Relaxed structures: Pm-3m FeRh(100) on P63/mmc Ru(10-10)

4 cells of FeRh(100) on 3 of Ru(10-10), with [011] along [0001]; the film is strained by +1.1% and −4.1% in the plane and +1.6% along its normal. The learned potential PET-MAD placed the film on the substrate, for up to three pairs of terminations. DFT then relaxed up to 6 Å on each side of the interface, with the rest of the substrate held and the rest of the film rigid, and the same atoms of each slab alone.

The interface (16 Fe, 16 Rh and 30 Ru atoms), relaxed in r2SCAN+rVV10:
62
Lattice="0 4.2669 0 -8.0975 0 0 0 0 35.84" pbc="T T F"
Ru -8.097 3.196 6.753
Ru -5.397 3.196 6.753
Ru -2.698 3.196 6.753
Ru -6.746 1.063 7.415
Ru -4.047 1.063 7.415
Ru -1.348 1.063 7.415
Ru -6.749 3.199 8.939
Ru -4.05 3.199 8.939
Ru -1.35 3.199 8.939
Ru -5.399 1.065 9.708
Ru -2.699 1.065 9.708
Ru 0 1.065 9.708
Ru -5.399 3.2 11.293
Ru -2.7 3.2 11.293
Ru -0.001 3.2 11.293
Ru -6.736 1.067 12.048
Ru -1.363 1.067 12.048
Ru -4.05 1.071 12.077
Ru -6.728 3.205 13.608
Ru -1.371 3.205 13.606
Ru -4.05 3.204 13.682
Ru -0.001 1.075 14.299
Ru -5.396 1.064 14.418
Ru -2.702 1.064 14.415
Ru -0.001 3.183 15.845
Ru -5.394 3.214 15.983
Ru -2.704 3.213 15.98
Ru -6.822 1.046 16.621
Ru -1.278 1.041 16.62
Ru -4.048 1.125 16.834
Fe -8.082 3.644 18.345
Fe -4.036 3.482 18.396
Fe -5.995 1.522 18.682
Fe -2.075 1.526 18.686
Rh -8.083 1.49 20.105
Rh -6.053 3.627 20.116
Rh -2.016 3.628 20.117
Rh -4.035 1.467 20.172
Fe -6.075 1.493 21.642
Fe -1.995 1.494 21.641
Fe -8.084 3.623 21.601
Fe -4.034 3.611 21.625
Rh -8.084 1.489 23.154
Rh -4.035 1.486 23.154
Rh -6.061 3.625 23.153
Rh -2.009 3.626 23.153
Fe -6.059 1.489 24.682
Fe -2.011 1.489 24.682
Fe -8.084 3.623 24.682
Fe -4.035 3.623 24.682
Rh -8.084 1.489 26.198
Rh -4.035 1.489 26.198
Rh -6.059 3.623 26.198
Rh -2.011 3.623 26.198
Fe -6.059 1.489 27.715
Fe -2.011 1.489 27.715
Fe -8.084 3.623 27.715
Fe -4.035 3.623 27.715
Rh -8.084 1.489 29.232
Rh -4.035 1.489 29.232
Rh -6.059 3.623 29.232
Rh -2.011 3.623 29.232

The strained slab of Pm-3m FeRh(100) alone (16 Fe and 16 Rh atoms), relaxed in r2SCAN+rVV10:
32
Lattice="0 4.2669 0 -8.0975 0 0 0 0 24" pbc="T T F"
Fe -6.063 1.515 6.699
Fe -2.014 1.515 6.699
Fe -8.087 3.648 6.699
Fe -4.038 3.648 6.699
Rh -8.087 1.515 8.166
Rh -4.038 1.515 8.166
Rh -6.063 3.648 8.166
Rh -2.014 3.648 8.166
Fe -6.063 1.514 9.703
Fe -2.014 1.514 9.703
Fe -8.087 3.648 9.703
Fe -4.038 3.648 9.703
Rh -8.087 1.514 11.23
Rh -4.038 1.514 11.23
Rh -6.063 3.648 11.23
Rh -2.014 3.648 11.23
Fe -6.063 1.514 12.758
Fe -2.014 1.514 12.758
Fe -8.087 3.648 12.758
Fe -4.038 3.648 12.758
Rh -8.087 1.514 14.275
Rh -4.038 1.514 14.275
Rh -6.063 3.648 14.275
Rh -2.014 3.648 14.275
Fe -6.063 1.514 15.791
Fe -2.014 1.514 15.791
Fe -8.087 3.648 15.791
Fe -4.038 3.648 15.791
Rh -8.087 1.514 17.308
Rh -4.038 1.514 17.308
Rh -6.063 3.648 17.308
Rh -2.014 3.648 17.308
